Relaxed structures: Fm-3m Ag(110) on P42/n Ag4SiO4(111)

6 cells of Ag(110) on 1 of Ag4SiO4(111), with [1-10] along [01-1]; the film is strained by +4.6% and −0.8% in the plane and −1.2% along its normal. The learned potential PET-MAD placed the film on the substrate, for up to three pairs of terminations. DFT then relaxed up to 6 Å on each side of the interface, with the rest of the substrate held and the rest of the film rigid, and the same atoms of each slab alone.

The interface (Ag104O56Si14), relaxed in r2SCAN+rVV10:
174
Lattice="8.7504 0 0 -2.4989 8.386 0 0 0 48" pbc="T T F"
O 5.314 0.776 6.509
Ag 3.445 0.175 6.955
O 7.308 2.496 7.122
O 4.784 3.377 7.121
Ag 0.129 1.169 7.35
Si 5.727 2.068 7.393
O -0.975 7.999 7.487
Ag 2.669 2.807 7.605
Ag -0.758 4.132 8.236
Ag 5.302 5.147 8.154
Ag 2.081 6.796 8.826
O 5.639 1.649 9.01
Si -1.166 7.322 8.981
O -0.208 5.983 9.071
O 6.025 6.887 9.193
Ag 4.436 8.331 9.279
Ag 3.792 0.92 9.818
O 2.537 3.102 9.805
O 1.819 0.023 10.107
Ag 0.637 2.369 10.323
O 4.678 4.578 10.557
O 2.209 5.555 10.703
Ag 6.277 3.207 10.788
Si 3.112 4.209 10.853
O 7.615 1.556 11.091
Ag -0.215 5.244 11.162
Ag 5.456 6.188 11.69
Ag 2.694 7.342 11.714
Ag -0.364 8.21 12.218
O 3.043 3.582 12.365
Si 7.497 0.935 12.594
Ag 4.317 1.89 12.678
O 5.909 7.968 12.727
O 5.94 0.553 12.925
Ag 1.298 2.724 13.204
O 0.056 4.939 13.286
O 8.063 2.055 13.644
Ag 6.821 4.269 13.726
O 2.179 6.441 14.005
O -0.289 7.412 14.203
Ag 3.803 5.104 14.252
Si 0.623 6.059 14.336
O 5.076 3.412 14.565
Ag 5.984 7.17 14.712
Ag 2.655 0.852 15.177
Ag 2.965 8.004 15.238
Ag -0.364 1.687 15.704
O 0.544 5.444 15.851
Si 4.998 2.797 16.079
O 5.909 1.445 16.213
Ag 1.818 3.753 16.164
O 3.441 2.416 16.41
Ag -1.201 4.587 16.69
O 6.308 6.802 16.772
O 5.564 3.917 17.13
Ag 4.323 6.132 17.212
O -0.32 8.304 17.491
O 8.461 0.889 17.689
Ag 1.304 6.966 17.738
Si -1.876 7.922 17.822
O 2.578 5.275 18.05
Ag 5.984 0.647 18.198
Ag 2.965 1.481 18.724
Ag 0.156 2.715 18.663
Ag 5.888 3.549 19.19
O -1.955 7.307 19.337
Si 2.499 4.66 19.565
Ag -0.681 5.616 19.649
O 3.41 3.308 19.699
O 0.942 4.279 19.896
Ag 5.05 6.45 20.176
O 6.308 0.279 20.258
O 3.065 5.78 20.616
Ag 1.824 7.995 20.698
O -0.32 1.78 20.977
Ag 1.304 0.443 21.224
O 5.963 2.751 21.175
Si 6.874 1.399 21.308
O 0.079 7.138 21.536
Ag 3.485 2.51 21.684
Ag 6.408 4.578 22.149
Ag 0.466 3.344 22.21
Ag 3.389 5.412 22.676
O 6.795 0.784 22.823
Si 0 6.523 23.051
Ag 5.57 7.478 23.135
O 0.912 5.17 23.185
O -1.557 6.141 23.382
O 3.809 2.142 23.744
Ag 2.551 8.313 23.662
O 0.566 7.643 24.102
Ag 1.824 1.472 24.183
O 5.932 3.643 24.463
Ag 7.555 2.306 24.71
O 3.464 4.614 24.661
Si 4.375 3.262 24.794
O 0.079 0.615 25.022
Ag 0.986 4.373 25.17
Ag 6.796 5.268 25.591
Ag 3.958 6.406 25.655
Ag 0.859 7.344 26.201
O 4.204 2.624 26.279
Ag 5.509 0.873 26.422
Si 0.027 -0.001 26.563
O -1.558 7.029 26.68
O 4.707 7.984 26.849
Ag 2.48 1.774 27.167
O 1.442 4.26 27.268
Ag -0.454 3.401 27.453
O 0.562 1.03 27.717
Ag 5.189 4.381 27.669
O 6.458 2.547 27.842
O 3.501 5.602 28.223
O 1.102 6.797 28.257
Si 1.887 5.37 28.374
Ag -1.42 6.224 28.794
Ag 4.072 7.394 29.184
Si 6.05 2.164 29.364
O 4.444 1.89 29.468
O 1.668 4.744 29.885
Ag 0.47 0.26 29.995
O 6.926 0.921 29.968
Ag 0.787 8.343 30.037
Ag -0.296 4.063 30.229
O 6.396 3.464 30.344
Ag 3.958 4.218 30.363
Ag -0.743 6.486 31.547
Ag 1.879 2.115 31.623
Ag 2.248 6.309 31.595
Ag 5.206 6.409 31.566
Ag 4.69 1.954 31.852
Ag 7.727 1.96 31.889
Ag 0.55 4.206 33.028
Ag 6.396 4.227 32.97
Ag 0.775 8.313 33.026
Ag 3.488 4.201 33.098
Ag 3.665 8.293 33.081
Ag -2.1 8.377 33.065
Ag -0.791 6.252 34.446
Ag 1.953 2.102 34.468
Ag 4.88 2.093 34.543
Ag 2.109 6.258 34.469
Ag 5.064 6.271 34.457
Ag 7.764 2.085 34.565
Ag 0.588 4.188 35.91
Ag 3.491 4.194 35.922
Ag 6.416 4.197 35.887
Ag 3.702 8.35 35.92
Ag -2.125 8.355 35.901
Ag 0.78 8.367 35.887
Ag 1.933 2.081 37.354
Ag 4.85 2.081 37.354
Ag 7.767 2.081 37.354
Ag -0.775 6.274 37.354
Ag 2.142 6.274 37.354
Ag 5.059 6.274 37.354
Ag 0.587 4.18 38.751
Ag 3.503 4.18 38.751
Ag 6.42 4.18 38.751
Ag -2.121 8.373 38.751
Ag 0.796 8.373 38.751
Ag 3.712 8.373 38.751
Ag 1.937 2.083 40.245
Ag 4.853 2.083 40.245
Ag 7.77 2.083 40.245
Ag -0.771 6.276 40.245
Ag 2.146 6.276 40.245
Ag 5.062 6.276 40.245
Ag 0.58 4.178 41.523
Ag 3.497 4.178 41.523
Ag 6.414 4.178 41.523
Ag -2.128 8.371 41.523
Ag 0.789 8.371 41.523
Ag 3.706 8.371 41.523

The strained slab of Fm-3m Ag(110) alone (Ag48), relaxed in r2SCAN+rVV10:
48
Lattice="8.7504 0 0 -2.4989 8.386 0 0 0 23.04" pbc="T T F"
Ag 1.93 2.088 6.636
Ag 4.847 2.091 6.638
Ag 7.763 2.09 6.635
Ag -0.775 6.283 6.635
Ag 2.14 6.282 6.636
Ag 5.056 6.282 6.635
Ag 0.578 4.185 7.911
Ag 3.494 4.185 7.912
Ag 6.412 4.186 7.911
Ag -2.132 8.377 7.909
Ag 0.785 8.378 7.912
Ag 3.702 8.378 7.91
Ag 1.929 2.085 9.414
Ag 4.845 2.085 9.415
Ag 7.764 2.087 9.413
Ag -0.782 6.277 9.413
Ag 2.137 6.282 9.414
Ag 5.05 6.276 9.413
Ag 0.573 4.182 10.801
Ag 3.489 4.182 10.802
Ag 6.406 4.181 10.802
Ag -2.138 8.372 10.801
Ag 0.779 8.372 10.804
Ag 3.699 8.374 10.802
Ag 1.923 2.083 12.237
Ag 4.84 2.083 12.237
Ag 7.757 2.083 12.237
Ag -0.785 6.276 12.237
Ag 2.132 6.276 12.237
Ag 5.049 6.276 12.237
Ag 0.577 4.183 13.634
Ag 3.494 4.183 13.634
Ag 6.41 4.183 13.634
Ag -2.131 8.376 13.634
Ag 0.786 8.376 13.634
Ag 3.703 8.376 13.634
Ag 1.927 2.085 15.128
Ag 4.844 2.085 15.128
Ag 7.76 2.085 15.128
Ag -0.781 6.278 15.128
Ag 2.136 6.278 15.128
Ag 5.053 6.278 15.128
Ag 0.57 4.181 16.405
Ag 3.487 4.181 16.405
Ag 6.404 4.181 16.405
Ag -2.138 8.374 16.405
Ag 0.779 8.374 16.405
Ag 3.696 8.374 16.405
